Relaxed structures: CaZnPH

In CaZnPH, every Zn atom was replaced by Mg, Co or Cd. Each began in the structure of CaZnPH, and the atoms and the lattice relaxed within its symmetry.

CaZnPH (R-3m), relaxed in SOGGA11 (VASP):
{"group": "R-3m", "cell": {"a": 4.077, "c": 29.238}, "sites": [["Ca", "3a", 0, 0, 0], ["Ca", "3b", 0, 0, 0.5], ["H", "6c", 0, 0, 0.1865], ["P", "6c", 0, 0, 0.3971], ["Zn", "6c", 0, 0, 0.2472]]}

CaZnPH (R-3m), relaxed in B3PW91 (VASP):
{"group": "R-3m", "cell": {"a": 4.029, "c": 28.773}, "sites": [["Ca", "3a", 0, 0, 0], ["Ca", "3b", 0, 0, 0.5], ["H", "6c", 0, 0, 0.1868], ["P", "6c", 0, 0, 0.3971], ["Zn", "6c", 0, 0, 0.2473]]}

CaZnPH (R-3m), relaxed in HSE06 (our DFT code):
{"group": "R-3m", "cell": {"a": 4.029, "c": 28.7}, "sites": [["Ca", "3a", 0, 0, 0], ["Ca", "3b", 0, 0, 0.5], ["H", "6c", 0, 0, 0.1866], ["P", "6c", 0, 0, 0.397], ["Zn", "6c", 0, 0, 0.2473]]}

CaZnPH (R-3m), relaxed in rev-vdW-DF2 (CP2K):
{"group": "R-3m", "cell": {"a": 4.036, "c": 28.379}, "sites": [["Ca", "3a", 0, 0, 0], ["Ca", "3b", 0, 0, 0.5], ["H", "6c", 0, 0, 0.1858], ["P", "6c", 0, 0, 0.3967], ["Zn", "6c", 0, 0, 0.2464]]}

CaMgPH (R-3m), relaxed in SOGGA11 (VASP):
{"group": "R-3m", "cell": {"a": 4.25, "c": 29.755}, "sites": [["Ca", "3a", 0, 0, 0], ["Ca", "3b", 0, 0, 0.5], ["H", "6c", 0, 0, 0.1829], ["Mg", "6c", 0, 0, 0.2482], ["P", "6c", 0, 0, 0.395]]}

CaCoPH (R-3m), relaxed in PBEsol (our DFT code):
{"group": "R-3m", "cell": {"a": 3.672, "c": 28.799}, "sites": [["Ca", "3a", 0, 0, 0], ["Ca", "3b", 0, 0, 0.5], ["Co", "6c", 0, 0, 0.2492], ["H", "6c", 0, 0, 0.1945], ["P", "6c", 0, 0, 0.4005]]}

CaCoPH (R-3m), relaxed in SOGGA11 (VASP):
{"group": "R-3m", "cell": {"a": 3.748, "c": 29.781}, "sites": [["Ca", "3a", 0, 0, 0], ["Ca", "3b", 0, 0, 0.5], ["Co", "6c", 0, 0, 0.2491], ["H", "6c", 0, 0, 0.1952], ["P", "6c", 0, 0, 0.401]]}

CaCoPH (R-3m), relaxed in HSE06 (our DFT code):
{"group": "R-3m", "cell": {"a": 3.689, "c": 29.091}, "sites": [["Ca", "3a", 0, 0, 0], ["Ca", "3b", 0, 0, 0.5], ["Co", "6c", 0, 0, 0.2481], ["H", "6c", 0, 0, 0.1949], ["P", "6c", 0, 0, 0.4014]]}

CaCdPH (R-3m), relaxed in SOGGA11 (VASP):
{"group": "R-3m", "cell": {"a": 4.333, "c": 29.452}, "sites": [["Ca", "3a", 0, 0, 0], ["Ca", "3b", 0, 0, 0.5], ["Cd", "6c", 0, 0, 0.2465], ["H", "6c", 0, 0, 0.1799], ["P", "6c", 0, 0, 0.3938]]}

CaCdPH (R-3m), relaxed in B3PW91 (VASP):
{"group": "R-3m", "cell": {"a": 4.274, "c": 29.017}, "sites": [["Ca", "3a", 0, 0, 0], ["Ca", "3b", 0, 0, 0.5], ["Cd", "6c", 0, 0, 0.247], ["H", "6c", 0, 0, 0.1809], ["P", "6c", 0, 0, 0.394]]}

CaCdPH (R-3m), relaxed in HSE06 (our DFT code):
{"group": "R-3m", "cell": {"a": 4.265, "c": 28.89}, "sites": [["Ca", "3a", 0, 0, 0], ["Ca", "3b", 0, 0, 0.5], ["Cd", "6c", 0, 0, 0.247], ["H", "6c", 0, 0, 0.1808], ["P", "6c", 0, 0, 0.394]]}

CaCdPH (R-3m), relaxed in rev-vdW-DF2 (CP2K):
{"group": "R-3m", "cell": {"a": 4.289, "c": 28.582}, "sites": [["Ca", "3a", 0, 0, 0], ["Ca", "3b", 0, 0, 0.5], ["Cd", "6c", 0, 0, 0.2458], ["H", "6c", 0, 0, 0.179], ["P", "6c", 0, 0, 0.3932]]}

CaCdPH (R-3m), held on the lattice of CaZnPH, relaxed in r2SCAN (our DFT code):
{"group": "R-3m", "cell": {"a": 4.006, "c": 28.632}, "sites": [["Ca", "3a", 0, 0, 0], ["Ca", "3b", 0, 0, 0.5], ["Cd", "6c", 0, 0, 0.2445], ["H", "6c", 0, 0, 0.1792], ["P", "6c", 0, 0, 0.3928]]}

CaCdPH (R-3m), held on the lattice of CaZnPH, relaxed in SOGGA11 (VASP):
{"group": "R-3m", "cell": {"a": 4.078, "c": 29.226}, "sites": [["Ca", "3a", 0, 0, 0], ["Ca", "3b", 0, 0, 0.5], ["Cd", "6c", 0, 0, 0.2446], ["H", "6c", 0, 0, 0.1787], ["P", "6c", 0, 0, 0.3924]]}

CaCdPH (R-3m), held on the lattice of CaZnPH, relaxed in HSE06 (our DFT code):
{"group": "R-3m", "cell": {"a": 4.029, "c": 28.696}, "sites": [["Ca", "3a", 0, 0, 0], ["Ca", "3b", 0, 0, 0.5], ["Cd", "6c", 0, 0, 0.2449], ["H", "6c", 0, 0, 0.1794], ["P", "6c", 0, 0, 0.3928]]}
